Relaxed structures from a DFT study of HF adsorbed on hydroxylated anatase TiO2(001), with 4.7 terminal OH per nm²

They can include metastable forms and reference structures, such as a clean host or a free molecule. Learned potentials proposed many of the starting structures, and made any amorphous part.

A slab (FH13O78Ti36), relaxed in r2SCAN+rVV10 with the first 63 atoms held:
128
Lattice="11.3252 0 0 0 11.3252 0 0 0 29" pbc="T T F"
H 8.209 0.358 5
H 1.219 0.565 5.51
H 5.074 3.08 5.616
O 7.602 0.597 5.709
H 11.316 2.146 5.725
O 0.296 0.587 5.818
O 3.492 0.589 5.821
H 3.692 1.567 5.768
H 7.426 2.144 5.76
O 11.254 3.138 5.788
O 4.137 3.077 5.883
O 7.269 3.125 5.881
O 0.017 5.879 6.621
O 3.733 5.895 6.627
O 7.56 5.909 6.598
O 11.28 9.149 6.622
O 3.805 9.166 6.598
O 7.571 9.197 6.658
Ti 11.31 4.165 7.205
Ti 3.755 10.856 7.22
Ti 7.536 10.867 7.233
Ti 3.772 4.221 7.28
Ti 7.527 4.213 7.252
Ti 11.322 10.812 7.269
Ti -0.001 7.499 7.414
Ti 3.772 7.538 7.405
Ti 7.549 7.511 7.417
O 9.453 11.131 7.65
O 5.666 11.151 7.643
O 1.909 3.917 7.657
O 9.411 4.004 7.693
O 5.644 4.198 7.778
O 5.663 7.532 7.775
O 9.434 7.519 7.785
O 1.884 7.566 7.78
O 1.871 10.9 7.752
O 3.765 3.738 9.233
O 7.541 3.722 9.218
O 11.323 3.737 9.187
O 7.551 11.246 9.197
O 11.315 11.25 9.237
O 3.781 11.277 9.204
O 3.774 7.502 9.328
O 7.546 7.479 9.333
O 11.324 7.494 9.337
Ti 1.874 3.714 9.639
Ti 9.431 3.734 9.633
Ti 5.655 11.305 9.639
Ti 9.438 11.298 9.65
Ti 5.659 3.75 9.663
Ti 1.887 7.501 9.727
Ti 5.658 7.518 9.728
Ti 9.437 7.51 9.728
Ti 1.89 11.271 9.658
O 1.877 1.839 10.058
O 5.665 1.846 10.059
O 9.434 1.844 10.06
O 1.883 5.615 10.093
O 5.657 5.631 10.125
O 9.435 5.617 10.103
O 1.894 9.389 10.119
O 5.66 9.404 10.093
O 9.427 9.398 10.096
O 1.879 11.288 11.65
O 5.658 11.293 11.623
O 9.439 11.294 11.636
O 1.881 3.717 11.674
O 5.666 3.722 11.691
O 9.423 3.723 11.679
O 1.878 7.507 11.675
O 5.66 7.518 11.694
O 9.435 7.51 11.685
Ti 1.877 9.408 12.037
Ti 5.66 9.414 12.027
Ti 9.434 9.415 12.029
Ti 1.877 1.85 12.106
Ti 5.665 1.844 12.095
Ti 9.436 1.865 12.095
Ti 1.873 5.602 12.1
Ti 5.667 5.596 12.12
Ti 9.433 5.602 12.123
O 3.769 9.398 12.425
O 7.547 9.392 12.421
O 11.319 9.383 12.432
O 3.773 1.812 12.531
O 7.554 1.8 12.525
O 11.314 1.817 12.538
O 3.774 5.616 12.525
O 11.32 5.59 12.541
O 7.539 5.614 12.566
O 5.667 1.619 14.044
O 1.893 5.988 14.01
O 1.884 9.433 13.99
O 5.658 9.466 13.974
O 9.43 9.453 13.98
O 1.886 1.658 14.066
O 9.426 1.714 14.09
O 5.632 5.811 14.098
O 9.443 5.897 14.054
Ti 3.77 9.42 14.335
Ti 7.545 9.403 14.339
Ti 11.319 9.412 14.353
Ti 3.781 1.415 14.499
Ti 7.558 1.413 14.509
Ti 11.313 1.431 14.529
Ti 0 6.093 14.517
Ti 3.774 6.096 14.471
Ti 7.554 6.062 14.546
O 3.794 7.776 15.103
O 7.524 7.786 15.123
O 11.312 7.8 15.148
O 0.002 11.085 15.12
O 3.763 11.075 15.123
O 7.544 11.076 15.116
O 0.14 5.032 15.91
O 3.514 4.964 15.911
O 3.839 2.43 16.016
O 0.037 2.483 16.012
O 7.428 2.471 16.014
H 3.827 3.434 15.995
H 0.026 4.039 16.006
O 7.601 5.039 15.96
H 7.599 4.048 16.059
H 2.619 5.021 16.282
H 6.711 2.274 16.63
H 0.684 2.236 16.717
H 2.797 2.084 17.042
F 2.033 1.919 17.631

A slab (FH13O78Ti36), relaxed in r2SCAN+rVV10 with the first 63 atoms held:
128
Lattice="11.3252 0 0 0 11.3252 0 0 0 29" pbc="T T F"
H 8.209 0.358 5
H 1.219 0.565 5.51
H 5.074 3.08 5.616
O 7.602 0.597 5.709
H 11.316 2.146 5.725
O 0.296 0.587 5.818
O 3.492 0.589 5.821
H 3.692 1.567 5.768
H 7.426 2.144 5.76
O 11.254 3.138 5.788
O 4.137 3.077 5.883
O 7.269 3.125 5.881
O 0.017 5.879 6.621
O 3.733 5.895 6.627
O 7.56 5.909 6.598
O 11.28 9.149 6.622
O 3.805 9.166 6.598
O 7.571 9.197 6.658
Ti 11.31 4.165 7.205
Ti 3.755 10.856 7.22
Ti 7.536 10.867 7.233
Ti 3.772 4.221 7.28
Ti 7.527 4.213 7.252
Ti 11.322 10.812 7.269
Ti -0.001 7.499 7.414
Ti 3.772 7.538 7.405
Ti 7.549 7.511 7.417
O 9.453 11.131 7.65
O 5.666 11.151 7.643
O 1.909 3.917 7.657
O 9.411 4.004 7.693
O 5.644 4.198 7.778
O 5.663 7.532 7.775
O 9.434 7.519 7.785
O 1.884 7.566 7.78
O 1.871 10.9 7.752
O 3.765 3.738 9.233
O 7.541 3.722 9.218
O 11.323 3.737 9.187
O 7.551 11.246 9.197
O 11.315 11.25 9.237
O 3.781 11.277 9.204
O 3.774 7.502 9.328
O 7.546 7.479 9.333
O 11.324 7.494 9.337
Ti 1.874 3.714 9.639
Ti 9.431 3.734 9.633
Ti 5.655 11.305 9.639
Ti 9.438 11.298 9.65
Ti 5.659 3.75 9.663
Ti 1.887 7.501 9.727
Ti 5.658 7.518 9.728
Ti 9.437 7.51 9.728
Ti 1.89 11.271 9.658
O 1.877 1.839 10.058
O 5.665 1.846 10.059
O 9.434 1.844 10.06
O 1.883 5.615 10.093
O 5.657 5.631 10.125
O 9.435 5.617 10.103
O 1.894 9.389 10.119
O 5.66 9.404 10.093
O 9.427 9.398 10.096
O 5.64 11.29 11.616
O 9.448 11.293 11.636
O 1.874 3.719 11.672
O 5.671 3.721 11.692
O 9.424 3.722 11.679
O 1.884 7.512 11.669
O 5.652 7.516 11.697
O 9.439 7.506 11.686
O 1.881 11.295 11.656
Ti 1.882 9.413 12.04
Ti 5.651 9.412 12.029
Ti 9.438 9.413 12.027
Ti 5.644 1.838 12.084
Ti 1.882 1.859 12.11
Ti 9.44 1.864 12.093
Ti 1.881 5.611 12.096
Ti 5.662 5.594 12.124
Ti 9.44 5.601 12.127
O 3.767 9.405 12.434
O 7.545 9.392 12.411
O 11.323 9.382 12.431
O 3.763 1.83 12.54
O 7.553 1.776 12.495
O -0.001 5.589 12.541
O 3.775 5.606 12.527
O 11.314 1.811 12.55
O 7.542 5.618 12.571
O 5.679 1.556 14.01
O 1.897 6.054 13.985
O 1.881 9.443 13.996
O 9.431 9.426 13.971
O 5.661 9.471 13.974
O 1.88 1.723 14.098
O 9.404 1.725 14.096
O 5.63 5.802 14.105
O 9.453 5.871 14.067
Ti 7.545 9.385 14.325
Ti 7.548 1.379 14.448
Ti 3.77 9.44 14.353
Ti 11.318 9.415 14.351
Ti 0.007 1.449 14.534
Ti 3.784 1.443 14.536
Ti 7.555 6.05 14.543
Ti 0.013 6.099 14.514
Ti 3.767 6.109 14.482
O 3.807 7.79 15.116
O 7.526 7.767 15.116
O 3.761 11.079 15.148
O 7.58 11.061 15.09
O 11.288 11.098 15.104
O 11.305 7.802 15.15
O 4.027 2.485 15.949
O 0.259 5.028 15.892
O 3.424 4.985 15.9
O 7.287 2.428 16.02
O 11.254 2.509 16.017
H 3.849 3.467 16.011
H 0.12 4.036 15.998
O 7.592 5.029 15.97
H 7.531 4.047 16.05
H 2.495 4.995 16.189
H 6.366 2.391 16.331
H 10.558 2.308 16.686
H 8.396 2.133 17.068
F 9.191 1.961 17.591

A slab (FH13O78Ti36), relaxed in r2SCAN+rVV10 with the first 63 atoms held:
128
Lattice="11.3252 0 0 0 11.3252 0 0 0 29" pbc="T T F"
H 8.209 0.358 5
H 1.219 0.565 5.51
H 5.074 3.08 5.616
O 7.602 0.597 5.709
H 11.316 2.146 5.725
O 0.296 0.587 5.818
O 3.492 0.589 5.821
H 3.692 1.567 5.768
H 7.426 2.144 5.76
O 11.254 3.138 5.788
O 4.137 3.077 5.883
O 7.269 3.125 5.881
O 0.017 5.879 6.621
O 3.733 5.895 6.627
O 7.56 5.909 6.598
O 11.28 9.149 6.622
O 3.805 9.166 6.598
O 7.571 9.197 6.658
Ti 11.31 4.165 7.205
Ti 3.755 10.856 7.22
Ti 7.536 10.867 7.233
Ti 3.772 4.221 7.28
Ti 7.527 4.213 7.252
Ti 11.322 10.812 7.269
Ti -0.001 7.499 7.414
Ti 3.772 7.538 7.405
Ti 7.549 7.511 7.417
O 9.453 11.131 7.65
O 5.666 11.151 7.643
O 1.909 3.917 7.657
O 9.411 4.004 7.693
O 5.644 4.198 7.778
O 5.663 7.532 7.775
O 9.434 7.519 7.785
O 1.884 7.566 7.78
O 1.871 10.9 7.752
O 3.765 3.738 9.233
O 7.541 3.722 9.218
O 11.323 3.737 9.187
O 7.551 11.246 9.197
O 11.315 11.25 9.237
O 3.781 11.277 9.204
O 3.774 7.502 9.328
O 7.546 7.479 9.333
O 11.324 7.494 9.337
Ti 1.874 3.714 9.639
Ti 9.431 3.734 9.633
Ti 5.655 11.305 9.639
Ti 9.438 11.298 9.65
Ti 5.659 3.75 9.663
Ti 1.887 7.501 9.727
Ti 5.658 7.518 9.728
Ti 9.437 7.51 9.728
Ti 1.89 11.271 9.658
O 1.877 1.839 10.058
O 5.665 1.846 10.059
O 9.434 1.844 10.06
O 1.883 5.615 10.093
O 5.657 5.631 10.125
O 9.435 5.617 10.103
O 1.894 9.389 10.119
O 5.66 9.404 10.093
O 9.427 9.398 10.096
O 5.657 11.293 11.623
O 9.438 11.295 11.636
O 1.88 3.717 11.674
O 5.666 3.722 11.691
O 9.422 3.723 11.678
O 1.877 7.508 11.675
O 5.66 7.517 11.695
O 9.434 7.51 11.685
O 1.878 11.288 11.65
Ti 1.876 9.408 12.037
Ti 5.66 9.414 12.027
Ti 9.433 9.415 12.029
Ti 5.663 1.843 12.094
Ti 1.876 1.85 12.106
Ti 9.435 1.865 12.095
Ti 1.872 5.603 12.1
Ti 5.667 5.596 12.12
Ti 9.432 5.603 12.123
O 3.768 9.398 12.425
O 7.546 9.393 12.42
O 11.318 9.383 12.431
O 3.771 1.812 12.529
O 7.553 1.799 12.524
O 11.312 1.817 12.539
O 3.774 5.616 12.525
O 11.319 5.59 12.54
O 7.538 5.615 12.567
O 5.665 1.611 14.04
O 1.892 5.994 14.007
O 1.883 9.432 13.99
O 5.657 9.467 13.974
O 9.43 9.452 13.979
O 1.885 1.662 14.067
O 9.423 1.721 14.093
O 5.631 5.808 14.1
O 9.443 5.896 14.054
Ti 3.769 9.419 14.335
Ti 7.544 9.406 14.339
Ti 11.318 9.412 14.352
Ti 3.78 1.414 14.498
Ti 7.556 1.415 14.507
Ti 11.311 1.433 14.53
Ti 0 6.093 14.516
Ti 3.773 6.095 14.47
Ti 7.554 6.064 14.548
O 3.796 7.775 15.104
O 7.523 7.787 15.123
O 11.31 7.8 15.148
O 0.001 11.086 15.117
O 3.759 11.074 15.122
O 7.546 11.077 15.116
O 0.148 5.03 15.907
O 3.502 4.958 15.904
O 3.852 2.428 16.016
O 0.039 2.483 16.015
O 7.395 2.48 16.004
H 3.827 3.433 15.993
H 0.031 4.038 16.005
O 7.604 5.046 15.965
H 7.599 4.054 16.059
H 2.6 5.007 16.261
H 6.626 2.32 16.567
H 0.69 2.236 16.716
H 2.806 2.079 17.041
F 2.04 1.914 17.627

A slab (FH13O78Ti36), relaxed in r2SCAN+rVV10 with the first 63 atoms held:
128
Lattice="11.3252 0 0 0 11.3252 0 0 0 29" pbc="T T F"
H 8.209 0.358 5
H 1.219 0.565 5.51
H 5.074 3.08 5.616
O 7.602 0.597 5.709
H 11.316 2.146 5.725
O 0.296 0.587 5.818
O 3.492 0.589 5.821
H 3.692 1.567 5.768
H 7.426 2.144 5.76
O 11.254 3.138 5.788
O 4.137 3.077 5.883
O 7.269 3.125 5.881
O 0.017 5.879 6.621
O 3.733 5.895 6.627
O 7.56 5.909 6.598
O 11.28 9.149 6.622
O 3.805 9.166 6.598
O 7.571 9.197 6.658
Ti 11.31 4.165 7.205
Ti 3.755 10.856 7.22
Ti 7.536 10.867 7.233
Ti 3.772 4.221 7.28
Ti 7.527 4.213 7.252
Ti 11.322 10.812 7.269
Ti -0.001 7.499 7.414
Ti 3.772 7.538 7.405
Ti 7.549 7.511 7.417
O 9.453 11.131 7.65
O 5.666 11.151 7.643
O 1.909 3.917 7.657
O 9.411 4.004 7.693
O 5.644 4.198 7.778
O 5.663 7.532 7.775
O 9.434 7.519 7.785
O 1.884 7.566 7.78
O 1.871 10.9 7.752
O 3.765 3.738 9.233
O 7.541 3.722 9.218
O 11.323 3.737 9.187
O 7.551 11.246 9.197
O 11.315 11.25 9.237
O 3.781 11.277 9.204
O 3.774 7.502 9.328
O 7.546 7.479 9.333
O 11.324 7.494 9.337
Ti 1.874 3.714 9.639
Ti 9.431 3.734 9.633
Ti 5.655 11.305 9.639
Ti 9.438 11.298 9.65
Ti 5.659 3.75 9.663
Ti 1.887 7.501 9.727
Ti 5.658 7.518 9.728
Ti 9.437 7.51 9.728
Ti 1.89 11.271 9.658
O 1.877 1.839 10.058
O 5.665 1.846 10.059
O 9.434 1.844 10.06
O 1.883 5.615 10.093
O 5.657 5.631 10.125
O 9.435 5.617 10.103
O 1.894 9.389 10.119
O 5.66 9.404 10.093
O 9.427 9.398 10.096
O 5.63 11.285 11.601
O 9.473 11.297 11.643
O 1.872 3.729 11.683
O 5.68 3.721 11.694
O 9.418 3.725 11.674
O 1.896 7.512 11.659
O 5.641 7.518 11.701
O 9.435 7.509 11.683
O 1.897 11.294 11.659
Ti 1.903 9.426 12.041
Ti 5.651 9.405 12.029
Ti 9.46 9.416 12.025
Ti 5.645 1.814 12.087
Ti 1.879 1.874 12.13
Ti 9.476 1.865 12.109
Ti 1.844 5.638 12.123
Ti 5.636 5.574 12.1
Ti 9.466 5.599 12.098
O 0.014 9.358 12.417
O 3.781 9.403 12.448
O 7.554 9.455 12.408
O 7.566 1.805 12.512
O 3.776 5.62 12.541
O 7.513 5.708 12.522
O 0.006 1.824 12.562
O 3.774 1.858 12.553
O 11.299 5.605 12.566
O 5.683 1.364 13.964
O 9.389 5.73 14.029
O 1.878 6.144 13.976
O 1.9 9.368 13.999
O 5.679 9.445 13.98
O 9.441 9.355 13.968
O 1.903 1.613 14.112
O 9.431 1.728 14.102
O 5.66 5.652 14.163
Ti 0.016 9.295 14.332
Ti 7.56 9.415 14.305
Ti 7.563 1.395 14.44
Ti 7.497 6.037 14.434
Ti 3.784 9.371 14.38
Ti 3.804 1.354 14.525
Ti 3.702 6.057 14.47
Ti 0.021 1.401 14.599
Ti 11.237 5.879 14.642
O 7.522 7.697 15.008
O 11.299 11.028 15.041
O 0.748 4.242 15.101
O 0.005 7.684 15.088
O 7.633 11.05 15.107
O 3.873 7.732 15.157
O 3.761 10.999 15.186
H 2.319 4.523 15.584
O 3.28 4.792 15.711
O 7.155 2.617 15.79
O 4.158 2.424 15.907
H 3.881 3.392 15.928
H 0.344 3.8 15.871
H 6.204 2.589 16.02
H 7.641 4.001 16.054
O 7.867 5.001 16.088
O 11.219 2.135 16.28
H 8.831 5.133 16.318
F 10.375 5.588 16.308
H 11.075 1.575 17.048

A slab (FH13O78Ti36), relaxed in r2SCAN+rVV10 with the first 63 atoms held:
128
Lattice="11.3252 0 0 0 11.3252 0 0 0 29" pbc="T T F"
H 8.209 0.358 5
H 1.219 0.565 5.51
H 5.074 3.08 5.616
O 7.602 0.597 5.709
H 11.316 2.146 5.725
O 0.296 0.587 5.818
O 3.492 0.589 5.821
H 3.692 1.567 5.768
H 7.426 2.144 5.76
O 11.254 3.138 5.788
O 4.137 3.077 5.883
O 7.269 3.125 5.881
O 0.017 5.879 6.621
O 3.733 5.895 6.627
O 7.56 5.909 6.598
O 11.28 9.149 6.622
O 3.805 9.166 6.598
O 7.571 9.197 6.658
Ti 11.31 4.165 7.205
Ti 3.755 10.856 7.22
Ti 7.536 10.867 7.233
Ti 3.772 4.221 7.28
Ti 7.527 4.213 7.252
Ti 11.322 10.812 7.269
Ti -0.001 7.499 7.414
Ti 3.772 7.538 7.405
Ti 7.549 7.511 7.417
O 9.453 11.131 7.65
O 5.666 11.151 7.643
O 1.909 3.917 7.657
O 9.411 4.004 7.693
O 5.644 4.198 7.778
O 5.663 7.532 7.775
O 9.434 7.519 7.785
O 1.884 7.566 7.78
O 1.871 10.9 7.752
O 3.765 3.738 9.233
O 7.541 3.722 9.218
O 11.323 3.737 9.187
O 7.551 11.246 9.197
O 11.315 11.25 9.237
O 3.781 11.277 9.204
O 3.774 7.502 9.328
O 7.546 7.479 9.333
O 11.324 7.494 9.337
Ti 1.874 3.714 9.639
Ti 9.431 3.734 9.633
Ti 5.655 11.305 9.639
Ti 9.438 11.298 9.65
Ti 5.659 3.75 9.663
Ti 1.887 7.501 9.727
Ti 5.658 7.518 9.728
Ti 9.437 7.51 9.728
Ti 1.89 11.271 9.658
O 1.877 1.839 10.058
O 5.665 1.846 10.059
O 9.434 1.844 10.06
O 1.883 5.615 10.093
O 5.657 5.631 10.125
O 9.435 5.617 10.103
O 1.894 9.389 10.119
O 5.66 9.404 10.093
O 9.427 9.398 10.096
O 1.938 11.292 11.639
O 5.643 11.295 11.628
O 9.394 11.289 11.619
O 1.871 3.71 11.674
O 5.663 3.728 11.689
O 9.435 3.719 11.681
O 1.883 7.511 11.69
O 5.655 7.519 11.693
O 9.44 7.513 11.693
Ti 1.891 9.401 12.036
Ti 5.655 9.417 12.025
Ti 9.435 9.41 12.024
Ti 1.915 1.84 12.095
Ti 5.65 1.856 12.082
Ti 9.405 1.855 12.065
Ti 1.854 5.594 12.12
Ti 5.658 5.609 12.131
Ti 9.466 5.6 12.144
O 3.776 9.402 12.429
O 7.543 9.378 12.416
O 11.324 9.461 12.41
O 11.317 1.718 12.494
O 3.783 1.821 12.547
O 7.53 1.773 12.48
O 3.772 5.63 12.541
O 11.323 5.636 12.517
O 7.543 5.623 12.584
O 9.391 1.724 14.016
O 1.89 9.497 13.986
O 5.662 9.46 13.978
O 9.429 9.491 13.975
O 1.886 1.711 14.072
O 5.694 1.704 14.071
O 5.63 5.834 14.108
O 9.459 5.831 14.093
O 1.885 5.888 14.052
Ti 7.547 9.393 14.323
Ti 0 9.525 14.314
Ti 3.773 9.461 14.342
Ti 11.319 1.668 14.412
Ti 7.543 1.404 14.459
Ti 3.784 1.472 14.549
Ti 7.562 6.049 14.542
Ti 3.771 6.111 14.496
F 0.014 3.566 14.569
Ti 0.014 6.048 14.609
O 11.323 7.806 14.981
O 0.002 11.232 15.003
O 3.756 7.801 15.094
O 7.553 7.777 15.113
O 3.796 11.099 15.145
O 7.536 11.084 15.093
O 3.836 2.498 15.979
H 3.789 3.494 16.049
H 7.658 4.032 16.035
O 7.566 5.014 15.965
O 3.563 5.064 16.008
O 7.755 2.406 16.06
O 0.202 5.44 16.313
H 9.631 2.254 16.424
H 0.114 4.482 16.407
H 2.696 5.191 16.424
O 10.574 1.982 16.471
H 7.112 2.188 16.747
H 10.562 1.099 16.862

A slab (FH13O78Ti36), relaxed in r2SCAN+rVV10 with the first 63 atoms held:
128
Lattice="11.3252 0 0 0 11.3252 0 0 0 29" pbc="T T F"
H 8.209 0.358 5
H 1.219 0.565 5.51
H 5.074 3.08 5.616
O 7.602 0.597 5.709
H 11.316 2.146 5.725
O 0.296 0.587 5.818
O 3.492 0.589 5.821
H 3.692 1.567 5.768
H 7.426 2.144 5.76
O 11.254 3.138 5.788
O 4.137 3.077 5.883
O 7.269 3.125 5.881
O 0.017 5.879 6.621
O 3.733 5.895 6.627
O 7.56 5.909 6.598
O 11.28 9.149 6.622
O 3.805 9.166 6.598
O 7.571 9.197 6.658
Ti 11.31 4.165 7.205
Ti 3.755 10.856 7.22
Ti 7.536 10.867 7.233
Ti 3.772 4.221 7.28
Ti 7.527 4.213 7.252
Ti 11.322 10.812 7.269
Ti -0.001 7.499 7.414
Ti 3.772 7.538 7.405
Ti 7.549 7.511 7.417
O 9.453 11.131 7.65
O 5.666 11.151 7.643
O 1.909 3.917 7.657
O 9.411 4.004 7.693
O 5.644 4.198 7.778
O 5.663 7.532 7.775
O 9.434 7.519 7.785
O 1.884 7.566 7.78
O 1.871 10.9 7.752
O 3.765 3.738 9.233
O 7.541 3.722 9.218
O 11.323 3.737 9.187
O 7.551 11.246 9.197
O 11.315 11.25 9.237
O 3.781 11.277 9.204
O 3.774 7.502 9.328
O 7.546 7.479 9.333
O 11.324 7.494 9.337
Ti 1.874 3.714 9.639
Ti 9.431 3.734 9.633
Ti 5.655 11.305 9.639
Ti 9.438 11.298 9.65
Ti 5.659 3.75 9.663
Ti 1.887 7.501 9.727
Ti 5.658 7.518 9.728
Ti 9.437 7.51 9.728
Ti 1.89 11.271 9.658
O 1.877 1.839 10.058
O 5.665 1.846 10.059
O 9.434 1.844 10.06
O 1.883 5.615 10.093
O 5.657 5.631 10.125
O 9.435 5.617 10.103
O 1.894 9.389 10.119
O 5.66 9.404 10.093
O 9.427 9.398 10.096
O 1.936 11.285 11.641
O 5.645 11.295 11.633
O 9.397 11.286 11.624
O 1.869 3.711 11.669
O 5.659 3.729 11.693
O 9.454 3.719 11.675
O 1.907 7.506 11.697
O 5.655 7.531 11.672
O 9.423 7.514 11.691
Ti 1.893 9.397 12.04
Ti 5.654 9.424 12.026
Ti 9.433 9.408 12.026
Ti 1.906 1.833 12.098
Ti 5.649 1.863 12.091
Ti 9.421 1.853 12.073
Ti 1.863 5.58 12.12
Ti 5.662 5.625 12.109
Ti 9.467 5.593 12.126
O -0.001 9.437 12.427
O 3.775 9.405 12.441
O 7.543 9.386 12.425
O 11.318 1.709 12.482
O 3.782 1.815 12.549
O 7.534 1.775 12.49
O 3.769 5.625 12.535
O 7.55 5.613 12.544
O 0.008 5.692 12.502
O 9.399 1.758 14.028
O 5.654 6.03 14.013
O 5.663 9.416 13.989
O 9.434 9.45 13.984
O 1.881 9.47 14.001
O 1.884 1.695 14.067
O 5.691 1.724 14.086
O 1.911 5.762 14.116
O 9.433 5.768 14.082
F 0.1 3.676 14.297
Ti 7.547 9.387 14.329
Ti 11.322 9.477 14.324
Ti 11.324 1.687 14.428
Ti 3.773 9.437 14.354
Ti 7.55 1.415 14.465
Ti 3.766 6.104 14.481
Ti 7.548 6.063 14.497
Ti 3.777 1.454 14.552
Ti 11.323 5.915 14.587
O 0 7.687 14.945
O 11.292 11.238 14.929
O 3.729 7.786 15.119
O 7.594 7.768 15.126
O 3.802 11.079 15.142
O 7.537 11.084 15.077
O 4.109 5.006 15.926
O 7.33 4.984 15.901
O 3.762 2.453 16.003
H 3.789 3.449 16.047
H 7.538 4.018 15.993
O 7.748 2.406 16.071
H 5.05 5.02 16.174
O 11.211 5.189 16.299
O 10.747 2.4 16.354
H 10.911 3.377 16.379
H 9.783 2.298 16.462
H 7.147 2.126 16.773
H 11.122 5.803 17.036

A slab (FH13O78Ti36), relaxed in r2SCAN+rVV10 with the first 63 atoms held:
128
Lattice="11.3252 0 0 0 11.3252 0 0 0 29" pbc="T T F"
H 8.209 0.358 5
H 1.219 0.565 5.51
H 5.074 3.08 5.616
O 7.602 0.597 5.709
H 11.316 2.146 5.725
O 0.296 0.587 5.818
O 3.492 0.589 5.821
H 3.692 1.567 5.768
H 7.426 2.144 5.76
O 11.254 3.138 5.788
O 4.137 3.077 5.883
O 7.269 3.125 5.881
O 0.017 5.879 6.621
O 3.733 5.895 6.627
O 7.56 5.909 6.598
O 11.28 9.149 6.622
O 3.805 9.166 6.598
O 7.571 9.197 6.658
Ti 11.31 4.165 7.205
Ti 3.755 10.856 7.22
Ti 7.536 10.867 7.233
Ti 3.772 4.221 7.28
Ti 7.527 4.213 7.252
Ti 11.322 10.812 7.269
Ti -0.001 7.499 7.414
Ti 3.772 7.538 7.405
Ti 7.549 7.511 7.417
O 9.453 11.131 7.65
O 5.666 11.151 7.643
O 1.909 3.917 7.657
O 9.411 4.004 7.693
O 5.644 4.198 7.778
O 5.663 7.532 7.775
O 9.434 7.519 7.785
O 1.884 7.566 7.78
O 1.871 10.9 7.752
O 3.765 3.738 9.233
O 7.541 3.722 9.218
O 11.323 3.737 9.187
O 7.551 11.246 9.197
O 11.315 11.25 9.237
O 3.781 11.277 9.204
O 3.774 7.502 9.328
O 7.546 7.479 9.333
O 11.324 7.494 9.337
Ti 1.874 3.714 9.639
Ti 9.431 3.734 9.633
Ti 5.655 11.305 9.639
Ti 9.438 11.298 9.65
Ti 5.659 3.75 9.663
Ti 1.887 7.501 9.727
Ti 5.658 7.518 9.728
Ti 9.437 7.51 9.728
Ti 1.89 11.271 9.658
O 1.877 1.839 10.058
O 5.665 1.846 10.059
O 9.434 1.844 10.06
O 1.883 5.615 10.093
O 5.657 5.631 10.125
O 9.435 5.617 10.103
O 1.894 9.389 10.119
O 5.66 9.404 10.093
O 9.427 9.398 10.096
O 1.89 11.278 11.632
O 5.641 11.293 11.63
O 9.451 11.289 11.637
O 1.875 3.721 11.676
O 5.684 3.735 11.687
O 9.414 3.733 11.675
O 1.878 7.507 11.687
O 5.614 7.526 11.688
O 9.477 7.513 11.682
Ti 1.882 9.403 12.037
Ti 5.653 9.422 12.027
Ti 9.439 9.419 12.027
Ti 1.893 1.83 12.089
Ti 5.688 1.85 12.114
Ti 9.412 1.864 12.105
Ti 1.872 5.59 12.1
Ti 5.637 5.601 12.103
Ti 9.455 5.602 12.107
O 3.768 9.438 12.436
O 7.546 9.394 12.424
O 11.323 9.418 12.435
O 3.775 1.839 12.527
O 7.557 1.753 12.488
O 11.318 1.812 12.511
O 11.321 5.629 12.544
O 3.765 5.653 12.515
O 7.536 5.76 12.502
O 1.878 1.485 14
O 1.883 9.403 14.001
O 5.663 9.404 13.987
O 9.427 9.369 13.988
O 5.659 1.685 14.063
O 9.461 1.731 14.096
O 5.619 5.693 14.105
O 9.44 5.748 14.085
O 1.895 5.84 14.056
F 7.582 3.775 14.278
Ti 3.771 9.419 14.342
Ti 7.545 9.36 14.32
Ti 11.319 9.385 14.346
Ti 7.556 5.809 14.433
Ti 3.772 1.41 14.499
Ti 11.313 1.387 14.465
Ti 0.002 6.043 14.546
Ti 3.775 6.064 14.489
Ti 7.543 1.595 14.571
O 7.518 7.579 14.925
O 7.562 11.143 14.948
O 3.788 7.739 15.09
O 11.318 7.745 15.135
O 3.803 11.041 15.144
O 11.279 11.039 15.114
O 0.309 2.487 15.92
O 3.595 2.463 15.917
H 3.694 3.453 15.992
H 0.06 4.057 16.04
O 3.626 5.04 16.041
O 0.078 5.054 16.011
H 1.237 2.428 16.204
O 7.473 2.316 16.302
H 7.419 4.048 16.426
O 7.468 5.045 16.386
H 2.784 5.189 16.495
H 7.412 1.693 17.033
H 6.96 5.431 17.105
